Relaxed crystal structures

HfSi2 (Cmcm), relaxed in r2SCAN+D4:
{"group": "Cmcm", "cell": {"a": 3.647, "b": 14.523, "c": 3.636}, "sites": [["Hf", "4c", 0, 0.1056, 0.25], ["Si", "4c", 0, 0.7498, 0.25], ["Si", "4c", 0, 0.4467, 0.25]]}

TaAlSi (Cmcm), relaxed in r2SCAN+D4:
{"group": "Cmcm", "cell": {"a": 3.653, "b": 13.651, "c": 3.65}, "sites": [["Ta", "4c", 0, 0.0945, 0.25], ["Al", "4c", 0, 0.7499, 0.25], ["Si", "4c", 0, 0.4377, 0.25]]}

TaGaSi (Cmcm), relaxed in r2SCAN+D4:
{"group": "Cmcm", "cell": {"a": 3.581, "b": 13.948, "c": 3.63}, "sites": [["Ta", "4c", 0, 0.0963, 0.25], ["Ga", "4c", 0, 0.75, 0.25], ["Si", "4c", 0, 0.442, 0.25]]}

GeSiTe (Cmcm), relaxed in r2SCAN+D4:
{"group": "Cmcm", "cell": {"a": 4.03, "b": 20.694, "c": 3.88}, "sites": [["Ge", "4c", 0, 0.0354, 0.25], ["Si", "4c", 0, 0.5997, 0.25], ["Te", "4c", 0, 0.3215, 0.25]]}

NbGaSi (Cmcm), relaxed in r2SCAN+D4:
{"group": "Cmcm", "cell": {"a": 3.595, "b": 14.049, "c": 3.626}, "sites": [["Nb", "4c", 0, 0.0963, 0.25], ["Ga", "4c", 0, 0.7496, 0.25], ["Si", "4c", 0, 0.4421, 0.25]]}

VGaSi (Cmcm), relaxed in r2SCAN+D4:
{"group": "Cmcm", "cell": {"a": 3.451, "b": 13.131, "c": 3.545}, "sites": [["V", "4c", 0, 0.094, 0.25], ["Ga", "4c", 0, 0.7506, 0.25], ["Si", "4c", 0, 0.4391, 0.25]]}

NbZnSi (Cmcm), relaxed in r2SCAN+D4:
{"group": "Cmcm", "cell": {"a": 3.549, "b": 14.242, "c": 3.632}, "sites": [["Nb", "4c", 0, 0.0894, 0.25], ["Zn", "4c", 0, 0.7538, 0.25], ["Si", "4c", 0, 0.437, 0.25]]}

NbGaSi (Cmcm), relaxed in rev-vdW-DF2:
{"group": "Cmcm", "cell": {"a": 3.615, "b": 14.14, "c": 3.646}, "sites": [["Nb", "4c", 0, 0.0964, 0.25], ["Ga", "4c", 0, 0.7496, 0.25], ["Si", "4c", 0, 0.4414, 0.25]]}

NbGaSi (Fdd2), relaxed in r2SCAN+D4:
{"group": "Fdd2", "cell": {"a": 4.98, "b": 8.785, "c": 8.442}, "sites": [["Nb", "8a", 0, 0, 0], ["Ga", "8a", 0, 0, 0.3396], ["Si", "8a", 0, 0, 0.6671]]}

NbGaSi (I41/amd), relaxed in r2SCAN+D4:
{"group": "I4_1/amd", "origin": 1, "cell": {"a": 3.611, "c": 28.078}, "sites": [["Nb", "8e", 0, 0, 0.1732], ["Ga", "4a", 0, 0, 0], ["Ga", "4b", 0, 0, 0.5], ["Si", "8e", 0, 0, 0.3459]]}
